Relaxed structures from a DFT study of CCHCHCO adsorbed on Mo(110)

They can include metastable forms and reference structures, such as a clean host or a free molecule. Learned potentials proposed many of the starting structures, and made any amorphous part.

A slab (C4H2Mo64O), relaxed in rev-vdW-DF2 with the first 32 atoms held:
71
Lattice="10.9074 0 0 -3.6358 10.2836 0 0 0 22.5" pbc="T T F"
Mo 0 0 6
Mo 2.727 0 6
Mo 5.454 0 6
Mo 8.181 0 6
Mo -0.909 2.571 6
Mo 1.818 2.571 6
Mo 4.545 2.571 6
Mo 7.272 2.571 6
Mo -1.818 5.142 6
Mo 0.909 5.142 6
Mo 3.636 5.142 6
Mo 6.363 5.142 6
Mo -2.727 7.713 6
Mo 0 7.713 6
Mo 2.727 7.713 6
Mo 5.454 7.713 6
Mo 0.909 1.285 8.226
Mo 3.636 1.285 8.226
Mo 6.363 1.285 8.226
Mo 9.089 1.285 8.226
Mo 0 3.856 8.226
Mo 2.727 3.856 8.226
Mo 5.454 3.856 8.226
Mo 8.181 3.856 8.226
Mo -0.909 6.427 8.226
Mo 1.818 6.427 8.226
Mo 4.545 6.427 8.226
Mo 7.272 6.427 8.226
Mo -1.818 8.998 8.226
Mo 0.909 8.998 8.226
Mo 3.636 8.998 8.226
Mo 6.363 8.998 8.226
Mo 1.778 2.536 10.418
Mo 9.963 2.528 10.407
Mo 2.754 7.729 10.445
Mo 5.476 7.736 10.438
Mo 5.448 0.012 10.468
Mo 4.508 2.592 10.498
Mo 7.243 2.575 10.458
Mo -1.81 5.127 10.463
Mo 0.919 5.124 10.461
Mo 6.351 5.148 10.47
Mo 3.619 5.156 10.5
Mo -2.703 7.704 10.466
Mo 0.037 7.697 10.493
Mo -0.905 10.277 10.462
Mo 4.536 10.282 10.459
Mo 7.273 10.267 10.457
Mo 0.917 1.272 12.589
Mo 3.627 1.307 12.611
Mo 6.335 1.318 12.611
Mo 9.084 1.29 12.575
Mo -0.081 3.755 12.629
Mo 8.123 3.87 12.598
Mo -0.866 6.397 12.629
Mo 7.357 6.448 12.584
Mo 4.62 6.521 12.616
Mo -1.798 9.005 12.605
Mo 0.92 9.024 12.61
Mo 3.667 9.02 12.595
Mo 6.39 9.008 12.589
Mo 2.584 3.87 12.704
Mo 5.511 3.881 12.697
Mo 1.923 6.54 12.78
C 0.712 5.115 13.883
C 3.425 5.115 14.184
O 4.801 5.197 14.279
C 1.244 5.896 14.948
C 2.652 5.965 15.049
H 0.611 6.474 15.628
H 3.153 6.614 15.775

A slab (C4H2Mo64O), relaxed in rev-vdW-DF2 with the first 32 atoms held:
71
Lattice="10.9074 0 0 -3.6358 10.2836 0 0 0 22.5" pbc="T T F"
Mo 0 0 6
Mo 2.727 0 6
Mo 5.454 0 6
Mo 8.181 0 6
Mo -0.909 2.571 6
Mo 1.818 2.571 6
Mo 4.545 2.571 6
Mo 7.272 2.571 6
Mo -1.818 5.142 6
Mo 0.909 5.142 6
Mo 3.636 5.142 6
Mo 6.363 5.142 6
Mo -2.727 7.713 6
Mo 0 7.713 6
Mo 2.727 7.713 6
Mo 5.454 7.713 6
Mo 0.909 1.285 8.226
Mo 3.636 1.285 8.226
Mo 6.363 1.285 8.226
Mo 9.089 1.285 8.226
Mo 0 3.856 8.226
Mo 2.727 3.856 8.226
Mo 5.454 3.856 8.226
Mo 8.181 3.856 8.226
Mo -0.909 6.427 8.226
Mo 1.818 6.427 8.226
Mo 4.545 6.427 8.226
Mo 7.272 6.427 8.226
Mo -1.818 8.998 8.226
Mo 0.909 8.998 8.226
Mo 3.636 8.998 8.226
Mo 6.363 8.998 8.226
Mo 1.848 2.605 10.424
Mo 4.555 2.571 10.45
Mo 0.929 5.171 10.432
Mo 5.438 7.694 10.44
Mo 4.54 10.25 10.437
Mo 2.713 0.007 10.478
Mo 7.279 2.55 10.477
Mo -0.897 2.571 10.48
Mo -1.809 5.132 10.462
Mo 3.647 5.144 10.46
Mo 6.371 5.132 10.467
Mo -0.02 7.725 10.466
Mo 2.713 7.712 10.465
Mo 8.164 7.724 10.484
Mo 1.81 10.278 10.462
Mo 7.259 10.278 10.486
Mo 3.656 1.287 12.627
Mo 6.338 1.274 12.587
Mo 1.062 1.376 12.646
Mo -0.011 3.846 12.623
Mo 5.442 3.841 12.614
Mo 2.769 3.869 12.573
Mo -0.939 6.436 12.59
Mo 1.802 6.409 12.578
Mo 4.546 6.427 12.591
Mo 7.277 6.365 12.585
Mo 0.86 9 12.602
Mo 3.652 8.977 12.591
Mo 9.073 1.195 12.673
Mo 8.151 3.84 12.716
Mo -1.816 8.953 12.709
Mo 6.288 8.979 12.686
C 9.504 2.885 13.955
C 10.67 0.302 14.15
O 7.572 9.299 14.3
C -0.26 2.678 14.782
C 0.293 1.348 14.926
H 0.089 3.438 15.493
H 1.064 1.142 15.675

A slab (C4H2Mo64O), relaxed in rev-vdW-DF2 with the first 32 atoms held:
71
Lattice="10.9074 0 0 -3.6358 10.2836 0 0 0 22.5" pbc="T T F"
Mo 0 0 6
Mo 2.727 0 6
Mo 5.454 0 6
Mo 8.181 0 6
Mo -0.909 2.571 6
Mo 1.818 2.571 6
Mo 4.545 2.571 6
Mo 7.272 2.571 6
Mo -1.818 5.142 6
Mo 0.909 5.142 6
Mo 3.636 5.142 6
Mo 6.363 5.142 6
Mo -2.727 7.713 6
Mo 0 7.713 6
Mo 2.727 7.713 6
Mo 5.454 7.713 6
Mo 0.909 1.285 8.226
Mo 3.636 1.285 8.226
Mo 6.363 1.285 8.226
Mo 9.089 1.285 8.226
Mo 0 3.856 8.226
Mo 2.727 3.856 8.226
Mo 5.454 3.856 8.226
Mo 8.181 3.856 8.226
Mo -0.909 6.427 8.226
Mo 1.818 6.427 8.226
Mo 4.545 6.427 8.226
Mo 7.272 6.427 8.226
Mo -1.818 8.998 8.226
Mo 0.909 8.998 8.226
Mo 3.636 8.998 8.226
Mo 6.363 8.998 8.226
Mo 7.253 2.552 10.436
Mo 1.795 10.234 10.412
Mo 2.717 0 10.471
Mo 8.172 -0.001 10.466
Mo 10.89 0.013 10.456
Mo -0.905 2.568 10.46
Mo 1.823 2.576 10.455
Mo 4.543 2.557 10.471
Mo 0.914 5.148 10.463
Mo 3.648 5.139 10.473
Mo 6.379 5.128 10.509
Mo -1.797 5.174 10.451
Mo -2.726 7.718 10.469
Mo 0.008 7.704 10.467
Mo 2.733 7.705 10.456
Mo 5.453 7.712 10.454
Mo 0.894 1.312 12.608
Mo 3.654 1.302 12.598
Mo 6.345 1.26 12.606
Mo 0.063 3.829 12.62
Mo 8.296 3.8 12.613
Mo 2.764 3.864 12.618
Mo 1.776 6.427 12.616
Mo 4.518 6.482 12.601
Mo 0.918 8.996 12.581
Mo 3.636 8.995 12.612
Mo -1.813 9.055 12.561
Mo 6.335 9.062 12.607
Mo 9.115 1.272 12.675
Mo -0.881 6.354 12.674
Mo 7.227 6.537 12.654
Mo 5.436 3.925 12.753
C 6.925 2.707 13.914
C 7.914 5.125 14.22
O 8.564 6.327 14.329
C 6.291 3.516 14.917
C 6.766 4.846 15.042
H 5.53 3.122 15.597
H 6.393 5.545 15.799
